Relaxed surfaces of Sc3C4 (Immm)

Miller indices refer to the conventional cell with roughly a = 10.1 Å, b = 3.4 Å, c = 25.8 Å. A slab's termination, or an adsorbate's site, needn't be the most stable one. Unless it was free, the lattice is the bulk crystal's, which may come from another functional.

A (310) slab (100 C and 75 Sc atoms), relaxed in r2SCAN:
175
Lattice="14.1729 0 0 -7.0864 12.6225 0 0 0 24.5507" pbc="T T F"
Sc 4.606 0 7.504
C 4.743 2.283 7.534
C 9.437 2.334 7.526
C 0.022 2.413 7.548
C 9.368 3.687 7.53
C -0.005 3.762 7.533
C 4.694 5.02 7.512
C -0.027 5.124 7.506
C 9.439 5.055 7.512
C 7.06 7.499 7.506
C -2.392 7.602 7.512
C 2.353 7.568 7.512
C 2.282 8.935 7.53
C 7.082 8.86 7.533
C 7.108 10.21 7.548
C -2.344 10.34 7.534
C 2.35 10.289 7.526
C 2.392 0 7.584
C 11.842 0 7.564
Sc 2.377 2.104 7.62
Sc 11.833 2.1 7.589
C 4.822 3.652 7.596
Sc 7.067 5.244 7.65
Sc -2.368 5.441 7.628
Sc 2.315 5.403 7.615
Sc 4.718 7.182 7.628
Sc 9.402 7.22 7.615
Sc -0.02 7.379 7.65
C -2.264 8.97 7.596
Sc -4.709 10.519 7.62
Sc 4.746 10.522 7.589
Sc 9.592 0 7.651
Sc 14.163 0 7.655
Sc 7.076 2.157 7.654
Sc -0.01 10.465 7.654
C 7.011 3.688 9.798
C -0.075 8.935 9.798
C 0.013 0 9.906
Sc 2.269 0 9.854
C 9.449 0 9.876
Sc 11.809 0 9.929
Sc 0.01 2.158 9.93
Sc 4.727 2.172 9.925
Sc 9.45 2.15 9.91
C 2.371 2.307 9.901
C 7.083 2.306 9.922
C 11.819 2.4 9.89
C 11.798 3.765 9.884
C -2.371 5.134 9.898
C 2.343 5.071 9.894
C 7.082 5.067 9.934
Sc 4.709 5.232 9.933
Sc -0.025 5.383 9.913
Sc 9.454 5.371 9.94
Sc 7.061 7.239 9.913
Sc 2.368 7.252 9.94
Sc -2.378 7.39 9.933
C 4.716 7.488 9.898
C -0.004 7.556 9.934
C 9.429 7.551 9.894
C 4.711 8.858 9.884
C 4.733 10.222 9.89
C -4.715 10.316 9.901
C -0.003 10.317 9.922
Sc -2.36 10.451 9.925
Sc 2.364 10.472 9.91
Sc 7.096 10.464 9.93
Sc 7.193 0 10.011
C 2.455 3.691 9.971
C -4.631 8.931 9.971
Sc 14.075 0 12.168
C 4.645 3.684 12.22
C -2.441 8.939 12.22
C 7.08 0 12.273
Sc 9.449 0 12.275
C 11.818 0 12.278
Sc 7.082 2.14 12.273
Sc 11.816 2.14 12.277
Sc 2.363 2.203 12.275
C 0.004 2.307 12.277
C 4.722 2.307 12.274
C 9.449 2.4 12.275
C 0.08 3.684 12.33
C 9.449 3.758 12.275
C -0.008 5.057 12.261
C 4.733 5.057 12.29
C 9.449 5.12 12.275
Sc 2.363 5.237 12.275
Sc -2.374 5.384 12.261
Sc 7.1 5.384 12.289
Sc 0.013 7.238 12.289
Sc 4.712 7.238 12.261
Sc 9.449 7.386 12.275
C 2.363 7.502 12.275
C -2.353 7.566 12.29
C 7.079 7.566 12.261
C 2.363 8.864 12.275
C 7.166 8.939 12.33
C 2.363 10.222 12.275
C -2.365 10.316 12.274
C 7.09 10.316 12.277
Sc -4.724 10.419 12.275
Sc -0.004 10.483 12.273
Sc 4.73 10.483 12.277
Sc 4.824 0 12.383
Sc 11.705 0 14.54
C 4.712 0 14.644
Sc 7.089 0 14.621
Sc -0.001 2.172 14.626
Sc 4.716 2.158 14.62
Sc 9.448 2.15 14.641
C 2.354 2.307 14.649
C 11.815 2.306 14.629
C 2.27 3.691 14.58
C -2.357 5.067 14.616
Sc 0.017 5.232 14.617
Sc 4.751 5.383 14.638
Sc 9.444 5.371 14.611
Sc -2.336 7.239 14.638
Sc 2.358 7.252 14.611
Sc 7.103 7.39 14.617
C 4.73 7.556 14.616
C -4.816 8.931 14.58
C -4.732 10.316 14.649
C 4.729 10.317 14.629
Sc -2.371 10.464 14.62
Sc 2.362 10.472 14.641
Sc 7.085 10.451 14.626
Sc 2.456 0 14.697
C 9.449 0 14.675
C 7.079 2.4 14.66
C 7.101 3.765 14.666
C 2.383 5.071 14.657
C 7.096 5.134 14.652
C 0.01 7.488 14.652
C 9.469 7.551 14.657
C 0.014 8.858 14.666
C -0.007 10.222 14.66
C 11.887 3.688 14.753
C 4.801 8.935 14.753
Sc 4.735 0 16.896
Sc 9.306 0 16.899
Sc 2.348 2.104 16.93
Sc 11.822 2.157 16.897
Sc -2.341 5.244 16.901
Sc 2.41 5.403 16.935
Sc 7.094 5.441 16.923
Sc 0.007 7.182 16.923
Sc 9.496 7.22 16.935
Sc 4.745 7.379 16.901
Sc -4.738 10.519 16.93
Sc 4.736 10.465 16.897
Sc 0.119 0 17.046
C 2.333 0 16.966
C 7.057 0 16.986
Sc 7.065 2.1 16.961
C -0.017 2.283 17.017
C 9.462 2.334 17.024
C 4.704 2.413 17.003
C -0.097 3.652 16.954
C 9.53 3.687 17.02
C 4.73 3.762 17.018
C 0.031 5.02 17.038
C 4.752 5.124 17.044
C 9.459 5.055 17.038
C -2.334 7.499 17.044
C 2.373 7.568 17.038
C 7.118 7.602 17.038
C -2.356 8.86 17.018
C 2.444 8.935 17.02
C 6.99 8.97 16.954
C -2.383 10.21 17.003
C 2.375 10.289 17.024
C 7.069 10.34 17.017
Sc -0.021 10.522 16.961

A (101) slab (40 C and 30 Sc atoms), relaxed in r2SCAN with the first 36 atoms held:
70
Lattice="3.3405 0 0 1.6703 13.5808 0 0 0 32.9765" pbc="T T F"
C 1.67 5.342 11.853
C 3.341 9.494 12.013
C 1.67 4.078 12.354
Sc 1.67 12.817 12.471
Sc 3.341 7.458 12.798
Sc 1.67 1.849 13.24
Sc 1.67 9.821 13.682
Sc 3.341 4.461 14.009
C 3.341 13.2 14.125
C 1.67 7.785 14.467
C 3.341 11.937 14.626
C 3.341 2.471 14.805
C 1.67 6.546 15.061
C 3.341 10.673 15.128
C 1.67 5.235 15.495
Sc 3.341 0.475 15.591
Sc 3.341 8.581 15.958
Sc 1.67 3.029 16.212
Sc 1.67 11.045 16.765
Sc 3.341 5.73 17.09
C 1.67 0.931 17.203
C 1.67 9.025 17.59
C 3.341 13.261 17.787
C 1.67 7.715 18.007
C 3.341 11.952 18.204
C 1.67 6.464 18.591
Sc 3.341 1.665 18.704
Sc 3.341 9.932 19.029
Sc 1.67 4.367 19.582
Sc 1.67 12.396 19.835
Sc 3.341 6.92 20.203
C 1.67 2.161 20.299
C 1.67 0.85 20.733
C 1.67 10.303 20.666
C 3.341 4.925 20.989
C 1.67 9.039 21.168
Sc 1.67 6.636 6.989
Sc 3.341 3.346 7.875
C 3.341 7.568 8.01
C 1.67 4.951 8.14
C 3.341 8.817 8.458
C 3.341 9.996 8.994
C 1.67 2.65 9.289
C 1.67 4.091 9.281
Sc 1.67 11.479 9.468
Sc 3.341 5.921 9.613
Sc 1.67 0.685 10.262
Sc 1.67 8.675 10.461
Sc 3.341 3.233 10.912
C 3.341 12.045 11.022
C 1.67 6.58 11.277
C 3.341 10.799 11.602
C 3.341 1.191 11.671
C 3.341 13.182 21.302
C 1.67 7.762 21.646
Sc 3.341 2.925 21.788
Sc 3.341 11.15 22.114
Sc 1.67 5.548 22.548
Sc 3.341 0.011 22.931
Sc 3.341 8.22 23.255
C 1.67 3.34 23.485
C 1.67 1.994 23.834
C 1.67 11.557 23.807
C 1.67 10.201 24.136
C 3.341 6.178 24.232
C 1.67 0.784 24.367
C 1.67 9.005 24.694
Sc 3.341 4.083 24.825
Sc 3.341 12.327 25.129
Sc 1.67 6.905 25.44
